Relaxed structures from a DFT study of the reaction H* + H* → H2(g) (recombinative desorption) at the two atoms of one dimer (Ge-H and Ge-H) on otherwise clean Si(001)-2×1, with its top layer of Ge

They can include metastable forms and reference structures, such as a clean host or a free molecule. Learned potentials proposed many of the starting structures, and made any amorphous part.

A slab (Ge16H34Si96), relaxed in r2SCAN+rVV10 with the first 64 atoms held:
146
Lattice="15.3748 0 0 0 15.3748 0 0 0 22.5" pbc="T T F"
H 1.922 0.789 6
H 5.766 0.789 6
H 9.609 0.789 6
H 13.453 0.789 6
H 1.922 3.055 6
H 5.766 3.055 6
H 9.609 3.055 6
H 13.453 3.055 6
H 1.922 4.633 6
H 5.766 4.633 6
H 9.609 4.633 6
H 13.453 4.633 6
H 1.922 6.899 6
H 5.766 6.899 6
H 9.609 6.899 6
H 13.453 6.899 6
H 1.922 8.476 6
H 5.766 8.476 6
H 9.609 8.476 6
H 13.453 8.476 6
H 1.922 10.742 6
H 5.766 10.742 6
H 9.609 10.742 6
H 13.453 10.742 6
H 1.922 12.32 6
H 5.766 12.32 6
H 9.609 12.32 6
H 13.453 12.32 6
H 1.922 14.586 6
H 5.766 14.586 6
H 9.609 14.586 6
H 13.453 14.586 6
Si 1.922 1.922 6.968
Si 5.766 1.922 6.968
Si 9.609 1.922 6.968
Si 13.453 1.922 6.968
Si 1.922 5.766 6.968
Si 5.766 5.766 6.968
Si 9.609 5.766 6.968
Si 13.453 5.766 6.968
Si 1.922 9.609 6.968
Si 5.766 9.609 6.968
Si 9.609 9.609 6.968
Si 13.453 9.609 6.968
Si 1.922 13.453 6.968
Si 5.766 13.453 6.968
Si 9.609 13.453 6.968
Si 13.453 13.453 6.968
Si 0 1.922 8.327
Si 3.844 1.922 8.327
Si 7.687 1.922 8.327
Si 11.531 1.922 8.327
Si 0 5.766 8.327
Si 3.844 5.766 8.327
Si 7.687 5.766 8.327
Si 11.531 5.766 8.327
Si 0 9.609 8.327
Si 3.844 9.609 8.327
Si 7.687 9.609 8.327
Si 11.531 9.609 8.327
Si 0 13.453 8.327
Si 3.844 13.453 8.327
Si 7.687 13.453 8.327
Si 11.531 13.453 8.327
Si 3.858 0 9.686
Si 7.638 0 9.686
Si 11.543 0 9.686
Si 15.323 0 9.684
Si 3.891 3.843 9.683
Si 7.673 3.841 9.68
Si 11.58 3.842 9.685
Si 15.357 3.844 9.685
Si 3.857 7.687 9.685
Si 7.645 7.687 9.682
Si 11.554 7.687 9.68
Si 15.322 7.687 9.686
Si 3.89 11.532 9.682
Si 7.674 11.534 9.68
Si 11.58 11.532 9.685
Si 15.357 11.531 9.685
Si 1.899 0.001 10.964
Si 9.584 0 10.971
Si 1.942 3.844 10.964
Si 9.627 3.841 10.962
Si 1.898 7.688 10.966
Si 9.597 7.687 10.956
Si 1.942 11.532 10.963
Si 9.627 11.534 10.963
Si 5.744 0 11.124
Si 13.428 -0.001 11.12
Si 5.789 3.837 11.112
Si 13.474 3.847 11.124
Si 5.749 7.687 11.114
Si 13.431 7.687 11.127
Si 5.789 11.537 11.112
Si 13.474 11.527 11.124
Si 1.922 1.923 12.301
Si 9.613 1.924 12.307
Si 1.92 5.765 12.302
Si 9.647 5.763 12.279
Si 1.921 9.611 12.302
Si 9.647 9.612 12.279
Si 1.922 13.454 12.3
Si 9.613 13.451 12.308
Si 5.768 1.924 12.52
Si 13.455 1.921 12.515
Si 5.755 5.761 12.503
Si 13.438 5.764 12.526
Si 5.754 9.613 12.503
Si 13.438 9.611 12.527
Si 5.769 13.451 12.519
Si 13.455 13.452 12.515
Si 7.776 5.795 13.738
Si 7.776 9.578 13.737
Si 0.074 1.792 13.794
Si 7.764 1.786 13.804
Si 11.464 2.049 13.799
Si 3.77 2.052 13.793
Si 3.769 5.635 13.795
Si 11.434 5.681 13.795
Si 0.068 5.891 13.79
Si 0.068 9.479 13.792
Si 3.769 9.741 13.795
Si 11.433 9.694 13.796
Si 3.771 13.324 13.793
Si 11.464 13.325 13.8
Si 0.075 13.578 13.793
Si 7.763 13.588 13.805
Ge 2.911 0 14.603
Ge 10.602 -0.001 14.606
Ge 0.932 3.844 14.604
Ge 8.688 3.797 14.632
Ge 2.909 7.687 14.601
Ge 0.934 11.526 14.605
Ge 8.688 11.576 14.631
Ge 8.444 7.687 15.035
Ge 10.933 7.687 14.993
Ge 8.218 0 15.413
Ge 3.318 3.842 15.41
Ge 11.064 3.859 15.403
Ge 0.527 7.684 15.403
Ge 3.321 11.533 15.409
Ge 11.063 11.515 15.403
Ge 0.528 15.372 15.407
H 7.825 7.687 16.439
H 11.433 7.687 16.446

A slab (Ge16H34Si96), relaxed in r2SCAN+rVV10 with the first 64 atoms held:
146
Lattice="15.3748 0 0 0 15.3748 0 0 0 25" pbc="T T F"
H 1.922 0.789 6
H 5.766 0.789 6
H 9.609 0.789 6
H 13.453 0.789 6
H 1.922 3.055 6
H 5.766 3.055 6
H 9.609 3.055 6
H 13.453 3.055 6
H 1.922 4.633 6
H 5.766 4.633 6
H 9.609 4.633 6
H 13.453 4.633 6
H 1.922 6.899 6
H 5.766 6.899 6
H 9.609 6.899 6
H 13.453 6.899 6
H 1.922 8.476 6
H 5.766 8.476 6
H 9.609 8.476 6
H 13.453 8.476 6
H 1.922 10.742 6
H 5.766 10.742 6
H 9.609 10.742 6
H 13.453 10.742 6
H 1.922 12.32 6
H 5.766 12.32 6
H 9.609 12.32 6
H 13.453 12.32 6
H 1.922 14.586 6
H 5.766 14.586 6
H 9.609 14.586 6
H 13.453 14.586 6
Si 1.922 1.922 6.968
Si 5.766 1.922 6.968
Si 9.609 1.922 6.968
Si 13.453 1.922 6.968
Si 1.922 5.766 6.968
Si 5.766 5.766 6.968
Si 9.609 5.766 6.968
Si 13.453 5.766 6.968
Si 1.922 9.609 6.968
Si 5.766 9.609 6.968
Si 9.609 9.609 6.968
Si 13.453 9.609 6.968
Si 1.922 13.453 6.968
Si 5.766 13.453 6.968
Si 9.609 13.453 6.968
Si 13.453 13.453 6.968
Si 0 1.922 8.327
Si 3.844 1.922 8.327
Si 7.687 1.922 8.327
Si 11.531 1.922 8.327
Si 0 5.766 8.327
Si 3.844 5.766 8.327
Si 7.687 5.766 8.327
Si 11.531 5.766 8.327
Si 0 9.609 8.327
Si 3.844 9.609 8.327
Si 7.687 9.609 8.327
Si 11.531 9.609 8.327
Si 0 13.453 8.327
Si 3.844 13.453 8.327
Si 7.687 13.453 8.327
Si 11.531 13.453 8.327
Si 3.859 0 9.686
Si 7.637 0 9.686
Si 11.542 0 9.687
Si 15.323 0 9.684
Si 3.891 3.843 9.683
Si 7.674 3.841 9.68
Si 11.58 3.842 9.685
Si 15.358 3.844 9.685
Si 3.858 7.687 9.685
Si 7.644 7.687 9.682
Si 11.553 7.687 9.68
Si 15.323 7.687 9.686
Si 3.891 11.532 9.683
Si 7.674 11.534 9.681
Si 11.58 11.532 9.685
Si 15.358 11.531 9.685
Si 1.899 0.001 10.964
Si 9.583 0 10.971
Si 1.943 3.845 10.963
Si 9.627 3.842 10.962
Si 1.899 7.688 10.965
Si 9.596 7.687 10.955
Si 1.943 11.532 10.963
Si 9.628 11.533 10.962
Si 5.744 0 11.125
Si 13.428 0 11.12
Si 5.789 3.837 11.112
Si 13.475 3.847 11.123
Si 5.749 7.687 11.115
Si 13.431 7.687 11.126
Si 5.789 11.537 11.113
Si 13.475 11.527 11.123
Si 1.922 1.923 12.299
Si 9.615 1.925 12.306
Si 1.921 5.765 12.302
Si 9.648 5.763 12.279
Si 1.921 9.612 12.3
Si 9.648 9.612 12.279
Si 1.923 13.454 12.3
Si 9.614 13.45 12.308
Si 5.768 1.924 12.521
Si 13.456 1.921 12.514
Si 5.755 5.76 12.504
Si 13.439 5.763 12.525
Si 5.755 9.613 12.504
Si 13.439 9.61 12.526
Si 5.769 13.45 12.52
Si 13.455 13.452 12.514
Si 7.777 5.796 13.738
Si 7.777 9.579 13.738
Si 0.075 1.792 13.793
Si 7.765 1.786 13.803
Si 11.465 2.048 13.798
Si 3.77 2.052 13.793
Si 3.769 5.633 13.795
Si 11.435 5.681 13.795
Si 0.068 5.892 13.79
Si 0.069 9.478 13.79
Si 3.768 9.74 13.794
Si 11.435 9.693 13.795
Si 3.771 13.322 13.794
Si 11.466 13.325 13.8
Si 0.075 13.579 13.792
Si 7.764 13.588 13.805
Ge 2.909 -0.001 14.601
Ge 10.603 -0.001 14.606
Ge 0.931 3.844 14.605
Ge 8.694 3.798 14.628
Ge 2.909 7.686 14.601
Ge 0.933 11.526 14.603
Ge 8.691 11.577 14.631
Ge 8.445 7.688 15.035
Ge 10.934 7.687 14.993
Ge 8.219 0 15.412
Ge 3.315 3.841 15.41
Ge 11.068 3.859 15.401
Ge 0.528 7.685 15.402
Ge 3.317 11.532 15.409
Ge 11.066 11.514 15.402
Ge 0.527 15.372 15.406
H 7.831 7.687 16.441
H 11.432 7.687 16.447
